Relaxed crystal structures

Lu2CBr2 (R-3m), relaxed in HSE06+D3:
{"group": "R-3m", "cell": {"a": 3.625, "c": 28.235}, "sites": [["Lu", "6c", 0, 0, 0.3785], ["C", "3a", 0, 0, 0], ["Br", "6c", 0, 0, 0.2211]]}

Y2CBr2 (R-3m), relaxed in HSE06+D3:
{"group": "R-3m", "cell": {"a": 3.712, "c": 28.527}, "sites": [["Y", "6c", 0, 0, 0.3796], ["C", "3a", 0, 0, 0], ["Br", "6c", 0, 0, 0.2201]]}

Lu2CBr2 (P-3m1), relaxed in HSE06+D3:
{"group": "P-3m1", "cell": {"a": 3.625, "c": 9.439}, "sites": [["Lu", "2d", "1/3", "2/3", 0.135], ["C", "1a", 0, 0, 0], ["Br", "2d", "2/3", "1/3", 0.3358]]}

Sc2CBr2 (P-3m1), relaxed in HSE06+D3:
{"group": "P-3m1", "cell": {"a": 3.463, "c": 9.188}, "sites": [["Sc", "2d", "1/3", "2/3", 0.1304], ["C", "1a", 0, 0, 0], ["Br", "2d", "2/3", "1/3", 0.3286]]}

Lu2SiBr2 (P-3m1), relaxed in HSE06+D3:
{"group": "P-3m1", "cell": {"a": 3.99, "c": 9.541}, "sites": [["Lu", "2d", "1/3", "2/3", 0.1598], ["Si", "1a", 0, 0, 0], ["Br", "2d", "2/3", "1/3", 0.3415]]}

Y2Br2Cl (C2/m), relaxed in HSE06+D3:
{"group": "C2/m", "cell": {"a": 15.31, "b": 3.846, "c": 10.178, "beta": 117.33}, "sites": [["Y", "4i", 0.0882, 0, 0.9518], ["Y", "4i", 0.6338, 0, 0.2858], ["Cl", "4i", 0.7239, 0, 0.1114], ["Br", "4i", 0.4456, 0, 0.2745], ["Br", "4i", 0.1555, 0, 0.5164]]}

Lu2Br2Cl (C2/m), relaxed in HSE06+D3:
{"group": "C2/m", "cell": {"a": 15.519, "b": 3.715, "c": 10.101, "beta": 118.7}, "sites": [["Lu", "4i", 0.0826, 0, 0.9544], ["Lu", "4i", 0.6314, 0, 0.2816], ["Cl", "4i", 0.7195, 0, 0.1106], ["Br", "4i", 0.4479, 0, 0.2736], ["Br", "4i", 0.159, 0, 0.5186]]}

NbS2Br2 (C2/m), relaxed in HSE06+D3:
{"group": "C2/m", "cell": {"a": 6.476, "b": 11.218, "c": 6.753, "beta": 110.64}, "sites": [["Nb", "4g", 0, 0.1255, 0], ["S", "4i", 0.1465, 0, 0.3195], ["S", "4i", 0.3312, 0, 0.1366], ["Br", "8j", 0.2711, 0.2966, 0.2404]]}

NbSe2Br2 (C2/m), relaxed in HSE06+D3:
{"group": "C2/m", "cell": {"a": 6.532, "b": 11.544, "c": 6.879, "beta": 111.73}, "sites": [["Nb", "4g", 0, 0.1255, 0], ["Se", "4i", 0.1476, 0, 0.3392], ["Se", "4i", 0.354, 0, 0.1372], ["Br", "8j", 0.2782, 0.2915, 0.2369]]}

TaSe2Br2 (C2/m), relaxed in HSE06+D3:
{"group": "C2/m", "cell": {"a": 6.511, "b": 11.545, "c": 6.868, "beta": 111.54}, "sites": [["Ta", "4g", 0, 0.1249, 0], ["Se", "4i", 0.1476, 0, 0.341], ["Se", "4i", 0.3565, 0, 0.1376], ["Br", "8j", 0.2793, 0.2898, 0.2366]]}

NbSe2Br2 (C2/m), relaxed in optB86b-vdW:
{"group": "C2/m", "cell": {"a": 6.649, "b": 11.708, "c": 7.089, "beta": 111.74}, "sites": [["Nb", "4g", 0, 0.126, 0], ["Se", "4i", 0.1441, 0, 0.3334], ["Se", "4i", 0.3517, 0, 0.1335], ["Br", "8j", 0.279, 0.2915, 0.2329]]}
